Relaxed point defects in RbGa3O5 (Pmma)

Each is one defect in a periodic cell, named by the atoms that it adds and removes. Nearby atoms may have rearranged, and its site needn't be the most stable one. Unless it was free, the lattice is the bulk crystal's, which may come from another functional.

One interstitial H atom (Ga36HO60Rb12, charge +1), loosely relaxed in r2SCAN:
109
Lattice="0 0 9.9801 0 -9.3063 4.99 14.1631 0 0" pbc="T T T"
Rb 10.622 -0.005 0.025
O 1.234 -0.001 1.577
O 5.847 0 1.577
Ga 8.793 -4.655 2.512
Ga 12.451 -4.656 2.512
O 3.54 -4.613 2.517
Ga 1.707 -1.556 2.49
Ga 5.374 -1.556 2.49
Ga 8.791 -1.554 2.516
Ga 12.453 -1.554 2.517
O 10.622 -1.541 2.473
O 3.54 -1.423 2.534
O 8.291 -6.21 3.402
O 12.953 -6.21 3.403
O 8.283 -3.106 3.405
O 12.962 -3.106 3.406
O 8.266 -0.002 3.405
O 12.978 -0.002 3.405
O 1.042 -7.76 4.212
O 6.038 -7.76 4.213
O 1.045 -4.659 4.212
O 6.036 -4.658 4.212
O 1.049 -1.561 4.216
O 6.031 -1.56 4.216
Rb 3.54 -6.205 4.853
Ga 7.094 -6.208 4.98
Rb 10.622 -6.207 5.014
Ga 14.15 -6.208 4.98
Rb 3.54 -3.094 4.963
Ga 7.085 -3.112 4.992
Rb 10.622 -3.109 5.017
Ga 14.159 -3.113 4.992
Ga 7.084 -0.02 5.003
Rb 10.622 -0.01 5.016
Ga 14.159 -0.02 5.003
O 8.112 -7.762 5.785
O 13.132 -7.762 5.786
O 8.119 -4.658 5.779
O 13.125 -4.659 5.779
O 8.115 -1.566 5.782
O 13.13 -1.566 5.782
O 1.203 -6.206 6.561
O 5.879 -6.206 6.561
O 1.233 -3.119 6.573
O 5.848 -3.119 6.573
O 1.216 -0.015 6.576
O 5.865 -0.015 6.576
Ga 1.597 -7.759 7.466
Ga 5.481 -7.759 7.467
Ga 8.796 -7.76 7.509
O 10.622 -7.755 7.464
Ga 12.447 -7.76 7.509
O 3.54 -7.468 7.487
H 3.54 -6.386 7.464
O 3.541 -4.957 7.506
Ga 1.67 -4.66 7.477
Ga 5.411 -4.66 7.477
Ga 8.792 -4.661 7.507
O 10.622 -4.671 7.467
Ga 12.452 -4.662 7.507
O 3.541 -1.659 7.528
Ga 1.705 -1.56 7.477
Ga 5.376 -1.56 7.476
Ga 8.792 -1.562 7.507
O 10.622 -1.568 7.458
Ga 12.452 -1.562 7.507
O 8.263 -6.211 8.396
O 12.981 -6.212 8.396
O 8.274 -3.112 8.396
O 12.97 -3.112 8.397
O 8.286 -0.006 8.393
O 12.958 -0.006 8.393
O 1.072 -7.763 9.217
O 6.01 -7.763 9.217
O 1.064 -4.655 9.214
O 6.016 -4.655 9.215
O 1.046 -1.549 9.203
O 6.035 -1.549 9.203
Rb 3.54 -9.3 9.967
Ga 7.086 -6.205 9.998
Rb 10.622 -6.208 10.005
Ga 14.158 -6.206 9.998
Rb 3.541 -3.112 9.961
Ga 7.084 -3.098 9.986
Rb 10.622 -3.101 10.006
Ga 14.16 -3.098 9.987
Ga 7.089 -0.005 9.975
Ga 14.155 -0.005 9.974
Rb 3.54 -6.196 10.085
O 8.11 -7.765 10.764
O 13.134 -7.765 10.764
O 8.113 -4.653 10.767
O 13.131 -4.654 10.767
O 8.118 -1.55 10.769
O 13.126 -1.55 10.77
O 1.202 -6.208 11.582
O 5.879 -6.208 11.582
O 1.216 -3.096 11.564
O 5.865 -3.096 11.564
O 10.622 -7.763 12.434
O 10.622 -4.652 12.437
Ga 1.696 -7.769 12.464
O 3.54 -7.789 12.495
Ga 5.385 -7.769 12.465
Ga 8.793 -7.763 12.489
Ga 12.451 -7.763 12.489
Ga 1.696 -4.646 12.463
Ga 5.385 -4.646 12.463
Rb 3.541 -9.298 14.935

One interstitial H atom (Ga36HO60Rb12, charge -1), loosely relaxed in r2SCAN:
109
Lattice="0 0 9.9801 0 -9.3063 4.99 14.1631 0 0" pbc="T T T"
Ga 7.104 0.001 0.003
O 1.223 -0.002 1.586
Ga 8.85 -1.395 2.448
O 3.528 -4.661 2.537
Ga 12.44 -4.652 2.52
Ga 8.777 -4.591 2.518
Ga 1.729 -1.552 2.483
Ga 5.4 -1.557 2.495
Ga 12.491 -1.567 2.525
O 3.554 -1.548 2.518
O 10.692 -1.729 2.563
O 8.282 -6.161 3.401
O 12.967 -6.207 3.409
O 13.017 -3.126 3.406
O 8.284 -3.017 3.367
O 12.983 0.001 3.402
O 1.06 -7.755 4.212
O 6.01 -7.755 4.196
O 1.06 -4.666 4.227
O 6.033 -4.641 4.208
O 1.06 -1.552 4.212
O 5.98 -1.569 4.249
Ga 0.004 -6.209 4.996
Rb 3.543 -6.204 4.97
Ga 7.071 -6.181 4.987
Rb 10.597 -6.202 5.034
Ga 0.005 -3.116 4.995
Rb 3.544 -3.106 4.969
Ga 7.096 -3.079 4.977
Rb 10.6 -3.106 5.012
Ga 0.009 -0.001 4.986
Rb 10.608 0.001 5.015
O 8.053 -7.67 5.731
O 13.138 -7.766 5.77
O 13.118 -4.665 5.781
O 8.125 -4.634 5.767
O 8.098 -1.569 5.829
O 13.124 -1.559 5.759
O 5.899 -9.305 6.595
O 1.211 -6.208 6.582
O 5.843 -6.19 6.571
O 1.195 -3.105 6.582
O 5.859 -3.109 6.571
O 1.205 -0.001 6.57
O 5.85 -0.001 6.587
H 9.349 -9.302 6.67
Ga 8.85 -7.906 7.435
Ga 1.73 -7.757 7.473
O 3.555 -7.758 7.508
Ga 5.401 -7.745 7.484
Ga 12.49 -7.74 7.513
Ga 1.701 -4.655 7.479
Ga 8.776 -4.712 7.508
Ga 12.438 -4.658 7.51
O 3.529 -4.645 7.527
Ga 5.366 -4.648 7.474
O 10.616 -4.593 7.471
Ga 1.707 -1.551 7.468
O 3.531 -1.552 7.506
Ga 5.368 -1.563 7.467
Ga 8.79 -1.578 7.533
Ga 12.465 -1.562 7.487
O 10.634 -1.535 7.463
O 10.693 -7.566 7.551
O 8.282 -6.285 8.358
O 13.018 -6.182 8.396
O 8.281 -3.141 8.392
O 12.965 -3.102 8.399
O 8.314 0.001 8.413
O 13.021 -0.001 8.35
O 8.206 -9.304 8.575
O 1.061 -7.755 9.201
O 5.981 -7.734 9.239
O 6.032 -4.661 9.199
O 1.061 -4.642 9.217
O 1.059 -1.553 9.203
O 6.01 -1.549 9.188
Rb 3.546 -9.305 9.951
Ga 7.055 -9.305 10.043
Ga 0.006 -6.194 9.983
Rb 3.544 -6.201 9.959
Ga 7.094 -6.224 9.969
Rb 10.599 -6.2 10.004
Ga 0.003 -3.101 9.986
Rb 3.542 -3.097 9.96
Ga 7.071 -3.122 9.981
Rb 10.597 -3.105 10.026
Ga 0.027 -0.001 9.979
Rb 3.576 -0.001 9.96
O 13.124 -7.751 10.749
O 8.054 -1.633 10.724
O 8.096 -7.736 10.821
O 8.125 -4.671 10.758
O 13.119 -4.646 10.77
O 13.138 -1.545 10.761
O 1.194 -6.204 11.571
O 5.858 -6.196 11.563
O 1.21 -3.102 11.572
O 5.843 -3.114 11.562
Ga 1.707 -7.758 12.458
O 3.53 -7.754 12.495
O 10.633 -7.764 12.455
Ga 5.367 -7.744 12.456
Ga 8.79 -7.727 12.524
Ga 12.466 -7.747 12.477
Ga 1.701 -4.654 12.469
Ga 5.365 -4.655 12.463
O 10.617 -4.704 12.461
Rb 10.755 -9.304 14.892
